Relaxed structures: amorphous Fe43Co21B18P18

A learned potential made each cell by melting and quenching, and DFT then relaxed it at 0 K.

A cell of the glass, with its volume free (B18Co20Fe42P18), relaxed in r2SCAN:
98
Lattice="10.0428 0 0 0 10.0428 0 0 0 10.0428" pbc="T T T"
Fe 5.616 5.324 0.116
P 4.408 3.466 0.338
Fe 7.091 7.355 0.28
P 1.115 4.764 0.355
Fe 3.096 5.865 0.393
P 7.404 0.04 0.66
P 7.786 5.105 0.668
Co 5.497 1.431 0.75
Fe 9.073 1.677 0.761
B 0.965 2.862 0.84
B 2.088 0.084 0.992
B 9.816 7.685 1.061
Co 2.893 2.015 1.264
Fe 0.22 9.548 1.4
Fe 2.748 8.251 1.547
Fe 5.523 9.147 1.562
B 3.704 0.095 1.678
B 0.94 1.352 1.654
Co 9.525 4.179 1.753
B 8.835 6.479 1.853
Fe 4.933 6.729 1.916
Co 0.93 6.176 2.07
P 7.801 2.828 2.151
Fe 8.21 8.557 2.25
Fe 5.667 3.61 2.297
Co 7.111 0.847 2.647
Co 7.059 5.911 2.608
P 2.931 6.372 2.83
Fe 4.553 1.3 2.972
Fe 1.253 2.794 3.124
Fe 2.044 0.279 3.238
P 3.518 3.263 3.152
Co 9.465 1.167 3.338
P 6.386 7.901 3.45
Fe 4.102 8.723 3.428
B 9.204 3.276 3.544
P 0.008 9.088 3.59
P 0.474 4.873 3.822
Fe 9.095 6.92 3.899
Fe 4.563 5.277 4.037
B 6.468 4.401 4.103
Fe 1.53 7.483 4.269
P 5.96 0.776 4.505
Fe 7.472 2.543 4.51
B 6.724 6.135 4.547
Fe 7.823 9.408 4.722
Fe 8.375 4.822 4.773
Co 5.036 2.928 4.864
P 1.839 1.637 5.147
Fe 2.301 3.919 5.088
Co 3.915 0.565 5.386
Co 9.826 2.843 5.412
Fe 5.357 7.485 5.41
P 3.241 8.487 5.444
Fe 0.196 0.184 5.723
P 9.677 8.009 5.792
B 4.186 4.341 5.987
Fe 0.569 5.642 6.005
Fe 6.15 5.011 6.203
Fe 3.311 6.176 6.158
Fe 7.694 7.007 6.214
P 8.424 1.374 6.283
Fe 6.137 1.124 6.665
Fe 3.428 2.538 6.748
B 8.519 5.133 6.722
B 5.436 3.231 6.915
Fe 1.636 7.941 6.877
B 6.343 8.485 6.978
B 1.982 4.26 7.114
Fe 2.264 0.207 7.16
Co 7.729 3.274 7.215
Fe 8.201 9.372 7.183
Co 1.114 2.364 7.299
Co 4.32 8.794 7.319
B 4.284 0.689 7.658
Fe 9.526 7.056 7.885
Fe 9.924 4.352 7.974
Fe 5.596 6.682 7.957
P 0.339 9.553 8.035
Fe 4.04 4.745 8.066
B 6.096 4.235 8.246
P 3.283 7.096 8.31
B 7.461 7.709 8.253
Fe 1.612 5.784 8.385
B 2.953 1.57 8.534
Co 7.631 5.54 8.465
Co 4.965 2.314 8.621
Fe 7.464 1.214 8.725
P 9.37 2.417 8.804
Fe 6.078 9.329 8.922
Fe 2.376 3.399 9.169
Co 1.228 1.071 9.474
Fe 8.831 8.845 9.52
Fe 1.36 8.009 9.642
Co 3.692 0.048 9.656
Co 7.037 3.274 9.819
Co 4.498 7.79 9.896
Co 9.563 6.095 10.005

A cell of the glass, with its volume free (B18Co22Fe44P18), relaxed in r2SCAN:
102
Lattice="10.1966 0 0 0 10.1966 0 0 0 10.1966" pbc="T T T"
Co 5.516 0.351 0.173
Fe 5.687 2.919 0.302
Fe 9.46 3.403 0.314
Co 7.79 9.256 0.327
B 3.006 6.148 0.43
B 0.955 2.231 0.457
P 3.371 2.427 0.503
P 8.588 7.043 0.74
Fe 7.475 4.977 0.946
Fe 9.887 0.688 1.026
Fe 1.913 4.185 0.971
P 1.142 9.102 1.033
B 7.575 2.893 1.12
Co 5.087 5.693 1.077
Fe 3.426 9.17 1.483
P 10.143 4.902 1.782
Fe 1.578 6.883 1.787
Fe 6.543 7.562 1.764
Fe 2.056 1.058 1.91
Fe 6.994 1.016 2.049
B 3.2 5.483 2.014
Fe 4.461 1.277 2.219
Fe 9.087 8.894 2.254
B 5.253 9.358 2.525
Co 0.536 2.88 2.594
Fe 5.974 3.41 2.683
Fe 8.381 3.797 2.847
Fe 4.287 7.269 2.763
Fe 3.117 3.495 2.925
B 4.559 5.125 2.948
Co 9.13 6.414 2.933
B 6.954 9.276 2.88
Fe 1.195 9.376 3.244
P 9.948 0.963 3.297
Co 6.545 5.768 3.352
B 7.817 7.907 3.63
B 0.782 7.304 3.682
B 2.487 7.772 3.666
Fe 3.536 9.503 3.963
Fe 2.546 5.687 4.072
Fe 8.067 0.05 4.266
Fe 5.695 0.474 4.289
Co 2.07 1.535 4.262
P 7.134 2.139 4.262
P 4.295 2.206 4.369
Fe 5.98 8.155 4.41
B 8.809 5.003 4.476
P 1.05 3.86 4.625
Co 9.518 8.315 4.606
Co 4.755 4.38 4.71
Fe 9.205 2.694 4.907
Co 0.29 5.977 5.066
Co 7.181 4.081 5.225
Fe 7.988 6.633 5.343
Fe 0.193 0.329 5.353
Fe 3.796 7.265 5.431
P 5.809 6.086 5.488
B 2.145 10.118 5.54
Fe 1.525 8.162 5.58
Fe 2.945 3.359 5.799
P 4.714 9.248 5.947
Co 3.799 1.021 6.096
B 6.821 9.539 6.106
B 8.65 9.819 6.168
Co 7.251 1.314 6.341
Fe 0.656 2.576 6.6
Co 9.203 4.848 6.622
B 9.459 8.275 6.564
B 9.201 1.323 6.705
Fe 5.384 3.205 6.845
Fe 1.702 4.955 6.939
Co 6.111 7.724 7.003
Fe 4.224 5.439 7.122
Fe 6.853 5.203 7.359
P 2.586 7.076 7.438
Co 2.97 9.312 7.425
P 2.096 1.221 7.493
Co 0.393 6.928 7.542
P 8.305 6.958 7.595
Fe 0.364 9.72 7.632
B 3.403 3.644 7.747
Fe 5.524 10.145 7.722
Fe 8.158 3.027 7.781
Co 8.004 9.133 7.927
P 0.002 4.051 8.383
P 6.261 1.826 8.455
Fe 4.013 1.772 8.623
Fe 9.983 1.679 8.757
Co 1.827 3.067 8.912
Co 8.982 5.622 9.169
Fe 4.388 6.938 9.162
P 6.091 8.72 9.222
P 5.888 4.925 9.303
B 9.187 10.092 9.318
Co 6.927 6.847 9.411
P 3.866 9.503 9.435
Fe 3.752 4.438 9.548
Co 1.218 5.695 9.514
Fe 2.21 7.902 9.535
Fe 1.907 0.517 9.681
Fe 9.983 8.229 9.65
Fe 7.836 1.408 9.943

A cell of the glass, with its volume free (B18Co20Fe42P18), relaxed in r2SCAN:
98
Lattice="10.0606 0 0 0 10.0606 0 0 0 10.0606" pbc="T T T"
B 4.131 0.841 0.043
P 0.467 4.86 0.187
B 5.59 8.293 0.221
P 2.781 6.909 0.353
Fe 8.468 6.554 0.473
B 6.462 6.834 0.63
Co 0.148 0.364 0.659
Fe 6.111 4.906 0.867
Fe 4.98 2.406 1.025
P 7.666 3.408 0.999
P 9.715 8.259 1.102
Fe 0.976 2.849 1.204
Fe 7.328 8.715 1.216
Fe 7.16 1.271 1.438
Fe 3.434 4.935 1.448
Fe 2.596 0.855 1.502
Fe 1.042 6.461 1.694
Fe 5.177 9.797 1.879
Fe 9.148 4.825 1.967
Fe 4.894 7.278 2.077
P 3.057 2.861 2.339
B 0.69 0.937 2.432
Fe 9.102 2.213 2.52
Co 1.095 9.017 2.518
P 3.24 9.191 2.807
P 5.107 4.967 2.883
Fe 6.73 3.485 2.995
Fe 7.093 6.271 2.997
Fe 8.793 8.051 3.121
B 6.48 8.364 3.07
P 5.752 1.551 3.237
B 0.275 3.834 3.203
Fe 7.383 0.037 3.694
Co 3.756 1.12 3.73
Co 2.605 7.246 3.685
Fe 1.456 2.24 3.841
Fe 2.757 4.73 3.84
Co 0.546 5.816 3.977
B 0.675 7.935 4.118
Fe 9.86 0.281 4.206
Fe 8.564 4.31 4.399
Fe 4.846 8.889 4.498
P 8.094 2.047 4.553
B 6.44 4.666 4.649
Co 4.963 6.216 4.635
Fe 4.665 3.38 4.794
B 0.649 3.933 4.86
P 8.916 6.69 4.91
Fe 6.945 7.921 5.022
Fe 2.042 9.459 4.953
Fe 5.78 1.033 5.552
B 1.222 1.198 5.618
B 1.595 5.173 5.618
P 3.452 7.552 5.738
P 3.373 1.395 5.822
P 8.158 9.65 5.838
Co 9.749 2.467 6.002
Co 1.278 7.137 5.982
Co 2.158 3.28 6.084
Co 7.271 5.814 6.072
Fe 6.919 3.178 6.225
B 5.514 4.829 6.17
Fe 9.658 5.084 6.553
Fe 3.564 5.231 6.603
Co 10.054 0.017 6.698
Fe 5.244 7.055 6.942
Co 8.819 7.657 6.856
Fe 6.327 9.247 7.116
Fe 4.568 3.047 7.292
B 1.649 5.365 7.35
Fe 1.869 1.414 7.579
B 5.932 1.408 7.61
Co 7.896 1.047 7.667
P 8.531 3.216 7.741
P 0.774 8.417 7.72
Fe 4.093 0.467 7.872
B 9.91 1.598 7.933
Fe 2.885 7.414 7.974
B 8.195 6.217 8.105
Fe 6.268 5.094 8.165
Fe 0.756 3.609 8.369
B 4.954 8.399 8.51
Fe 0.264 6.346 8.568
Co 6.852 7.578 8.794
Fe 6.51 2.762 9.104
Co 2.523 5.112 9.129
Fe 8.973 8.545 9.055
Co 8.503 4.611 9.341
Fe 5.929 0.115 9.388
P 2.174 0.233 9.432
B 0.882 1.783 9.404
Fe 2.975 2.555 9.484
P 4.546 4.215 9.473
Co 4.715 6.532 9.538
Co 9 2.222 9.729
P 8.102 0.319 9.761
Co 1.34 8.379 9.832
Co 3.747 8.89 9.999

A cell of the glass, with its volume free (B18Co22Fe44P18), relaxed in r2SCAN:
102
Lattice="10.1653 0 0 0 10.1653 0 0 0 10.1653" pbc="T T T"
P 5.721 7.614 0.061
B 5.405 5.461 0.212
Fe 10.123 4.47 0.523
Fe 1.761 0.95 0.704
B 7.964 4.75 0.688
P 4.072 0.033 0.903
Co 8.056 2.616 0.98
P 9.667 0.893 1.155
Fe 5.8 3.697 1.525
Co 3.826 5.631 1.526
Co 7.276 8.646 1.465
Fe 0.046 8.877 1.47
Co 2.185 3.736 1.556
Fe 1.232 6.268 1.603
Fe 9.003 6.562 1.624
Fe 6.225 0.925 1.815
Fe 6.479 6.074 1.88
Co 3.931 1.908 1.975
Fe 4.899 8.299 1.971
P 2.838 7.528 2.267
Fe 0.009 2.6 2.446
B 0.478 4.657 2.578
Fe 2.792 9.724 2.578
Fe 8.446 4.371 2.662
B 7.176 2.64 2.947
P 2.097 1.875 3.006
Fe 8.427 0.729 3.06
B 5.409 2.463 3.326
B 6.839 9.515 3.252
Co 4.057 3.922 3.354
P 4.747 6.068 3.44
Co 0.653 0.206 3.509
B 7.864 6.203 3.463
Fe 8.742 8.276 3.479
Co 2.312 5.546 3.608
Co 1.234 7.985 3.652
Fe 9.94 6.084 3.93
Fe 6.387 7.54 3.907
Co 6.406 4.64 4.033
Fe 4.089 0.806 4.214
Co 6.502 1.164 4.364
Fe 3.745 7.979 4.361
Fe 0.569 3.805 4.489
B 2.28 9.669 4.603
P 10.011 1.733 4.749
Fe 8.254 3.227 4.764
B 9.328 9.68 4.825
P 5.549 9.34 4.86
P 2.69 3.878 5.138
Co 2.147 1.689 5.301
Fe 4.77 2.904 5.496
Co 7.938 6.241 5.49
Fe 4.21 5.527 5.628
B 1.933 8.208 5.553
Fe 10.001 7.783 5.752
Fe 1.601 6.047 5.879
Fe 7.727 8.725 5.95
Co 8.539 0.915 6.06
P 9.733 4.999 6.081
Co 0.734 9.961 6.056
P 6.844 2.251 6.279
B 3.307 7.302 6.324
Fe 3.434 9.506 6.375
Fe 5.444 7.735 6.454
Fe 6.615 4.578 6.58
Co 5.94 0.184 6.738
Fe 0.249 2.715 6.888
B 8.627 7.269 7.268
P 3.764 1.22 7.354
Fe 2.771 3.281 7.397
B 7.055 6.577 7.449
B 0.142 6.659 7.538
P 4.626 4.465 7.606
Fe 1.769 8.096 7.601
Fe 5.405 2.492 7.922
Fe 8.565 5.26 7.933
B 3.846 7.856 7.935
P 9.467 0.749 7.999
Fe 2.728 5.909 8.047
B 5.13 9.024 8.032
Fe 1.621 0.871 8.069
Co 8.001 2.414 8.161
Co 9.718 8.794 8.155
Fe 0.644 4.609 8.301
Co 7.123 8.456 8.305
Fe 5.297 6.346 8.458
Fe 3.379 9.614 9.004
Fe 6.608 4.146 9.31
B 8.689 3.83 9.406
P 1.887 3.031 9.535
Fe 10.038 2.263 9.576
Fe 0.556 6.828 9.589
Fe 3.882 1.875 9.678
Co 3.87 4.348 9.659
P 1.354 9.03 9.656
Co 8.261 0.227 9.808
P 6.512 1.824 9.753
Co 7.455 6.414 9.783
Fe 5.806 9.875 9.803
Fe 3.108 7.279 9.962
P 8.734 8.165 9.988
B 2.04 5.268 10.123
